Relaxed surfaces of Tc3N2 (R-3m)

Miller indices refer to the conventional cell with roughly a = 2.8 Å, c = 22.8 Å. A slab's termination, or an adsorbate's site, needn't be the most stable one. Unless it was free, the lattice is the bulk crystal's, which may come from another functional.

A (0001) slab (8 N and 12 Tc atoms), relaxed in r2SCAN with the first 8 atoms held:
20
Lattice="2.8123 0 0 0 4.871 0 0 0 29.7724" pbc="T T F"
Tc 1.406 0.812 13.523
Tc 0 3.247 13.523
N 0 1.624 14.886
N 1.406 4.059 14.886
Tc 1.406 0.812 16.309
Tc 0 3.247 16.309
N 0 0 17.732
N 1.406 2.435 17.732
N 0 4.71 7.605
Tc 1.406 3.616 8.482
Tc 0 1.396 8.672
N 0 3.202 10.015
N 1.406 0.805 10.141
Tc 1.406 4.05 11.362
Tc 0 1.64 11.458
Tc 1.406 0.804 19.112
Tc 0 3.268 19.09
Tc 1.406 2.492 21.138
Tc 0 0.001 21.24
N 1.406 0.931 22.231

A (0001) slab (4 N and 6 Tc atoms), relaxed in r2SCAN with the first 4 atoms held:
10
Lattice="2.8123 0 0 -1.4061 2.4355 0 0 0 28.3496" pbc="T T F"
Tc 0 1.624 12.1
N 0 0 13.463
Tc 0 1.624 14.886
N 1.406 0.812 16.309
Tc 0 0 7.271
N 0 1.624 8.571
Tc 0 0 10.025
Tc 0 1.624 17.692
Tc 1.406 0.812 19.868
N 0 1.624 20.951

A (01-12) slab (24 N and 36 Tc atoms), relaxed in r2SCAN:
60
Lattice="2.8123 0 0 0 15.6725 0 0 0 28.7359" pbc="T T F"
N 1.406 1.373 6.966
Tc 0 15.663 7.433
Tc 0 10.432 7.945
Tc 0 2.545 7.978
N 1.406 9.047 8.38
N 0 13.965 8.51
N 0 6.154 8.57
Tc 1.406 4.625 9.001
Tc 1.406 12.391 8.955
Tc 1.406 7.289 9.526
Tc 1.406 15.112 9.586
Tc 1.406 2.167 10.146
Tc 1.406 10.015 10.186
N 0 0.711 10.706
N 0 8.603 10.714
N 1.406 5.508 10.853
N 1.406 13.53 10.943
Tc 0 4.089 11.366
Tc 0 11.948 11.366
Tc 0 6.859 11.863
Tc 0 14.635 12.071
Tc 0 1.707 12.587
Tc 0 9.55 12.583
N 1.406 7.977 13.027
N 1.406 0.244 13.12
N 0 5.155 13.254
N 0 12.897 13.267
Tc 1.406 3.596 13.765
Tc 1.406 11.441 13.8
Tc 1.406 6.297 14.378
Tc 1.406 14.184 14.358
Tc 1.406 9.04 14.935
Tc 1.406 1.213 14.971
N 0 7.584 15.469
N 0 15.326 15.482
N 1.406 4.564 15.615
N 1.406 12.504 15.709
Tc 0 3.102 16.149
Tc 0 10.93 16.153
Tc 0 5.845 16.665
Tc 0 13.622 16.873
Tc 0 0.719 17.37
Tc 0 8.533 17.37
N 1.406 6.951 17.792
N 1.406 14.973 17.883
N 0 4.097 18.03
N 0 11.877 18.022
Tc 1.406 2.641 18.59
Tc 1.406 10.466 18.55
Tc 1.406 5.368 19.15
Tc 1.406 13.192 19.21
Tc 1.406 0.183 19.735
Tc 1.406 8.09 19.781
N 0 6.516 20.226
N 0 14.327 20.166
N 1.406 11.434 20.356
Tc 0 2.264 20.758
Tc 0 10.049 20.79
Tc 0 4.818 21.303
N 1.406 3.436 21.77

A (10-17) slab (12 N and 18 Tc atoms), relaxed in r2SCAN:
30
Lattice="2.8123 0 0 -1.4061 9.5428 0 0 0 24.818" pbc="T T F"
N 0 2.403 7.366
Tc 1.406 6.648 7.365
N 1.406 8.722 7.64
Tc 1.406 0.94 7.688
Tc 0 4.533 7.811
Tc 0 8.13 9.132
N 1.406 3.828 9.279
Tc 0 2.287 9.406
N 1.406 0.593 9.672
Tc 1.406 5.933 9.739
Tc 0 0.038 11.121
N 0 5.337 11.216
Tc 1.406 3.724 11.435
N 0 2.097 11.636
Tc 0 7.405 11.713
Tc 1.406 1.528 13.105
N 1.406 6.836 13.182
Tc 0 5.209 13.383
N 1.406 3.596 13.602
Tc 1.406 8.895 13.697
Tc 0 3 15.079
N 0 8.34 15.146
Tc 1.406 6.646 15.412
N 0 5.105 15.539
Tc 1.406 0.803 15.686
Tc 1.406 4.4 17.007
Tc 0 7.994 17.13
N 0 0.211 17.178
Tc 0 2.285 17.453
N 1.406 6.53 17.452

A (01-15) slab (24 N and 36 Tc atoms), relaxed in r2SCAN:
60
Lattice="2.8123 0 0 0 17.349 0 0 0 27.3544" pbc="T T F"
N 0 14.782 6.745
Tc 0 16.497 7.528
Tc 1.406 14.006 7.94
N 1.406 6.673 8.03
N 1.406 0.624 8.265
Tc 0 5.227 8.261
Tc 0 2.217 8.549
N 0 9.786 8.465
Tc 1.406 11.248 8.553
Tc 0 7.93 8.976
Tc 1.406 16.252 9.603
N 1.406 14.158 9.967
Tc 1.406 3.908 10.186
N 0 5.464 10.191
Tc 0 12.683 10.219
N 1.406 8.225 10.475
Tc 0 10.059 10.594
Tc 1.406 1.402 10.671
N 0 17.169 10.821
Tc 1.406 6.389 11.54
Tc 0 15.08 11.576
N 1.406 4.35 12.237
Tc 1.406 11.459 12.349
Tc 0 2.823 12.37
N 0 13.119 12.353
Tc 1.406 8.873 12.791
Tc 0 0.179 12.873
N 0 7.366 12.908
N 1.406 15.854 12.908
Tc 0 5.338 13.608
Tc 1.406 13.848 13.747
N 0 3.332 14.447
N 1.406 11.82 14.447
Tc 1.406 1.657 14.481
Tc 0 10.313 14.564
N 1.406 6.067 15.001
Tc 0 7.727 15.006
Tc 1.406 16.362 14.984
N 0 14.835 15.118
Tc 1.406 4.105 15.779
Tc 0 12.796 15.814
N 1.406 2.016 16.534
Tc 0 0.435 16.683
Tc 1.406 9.126 16.761
N 0 10.96 16.88
Tc 1.406 6.503 17.135
N 1.406 13.722 17.163
Tc 0 15.278 17.168
N 0 5.028 17.388
Tc 0 2.934 17.751
Tc 1.406 11.256 18.379
Tc 0 7.938 18.802
Tc 1.406 16.969 18.805
N 1.406 9.4 18.889
N 0 1.213 19.09
Tc 1.406 13.958 19.093
N 0 12.512 19.324
Tc 0 5.179 19.415
Tc 1.406 2.688 19.826
N 1.406 4.404 20.609
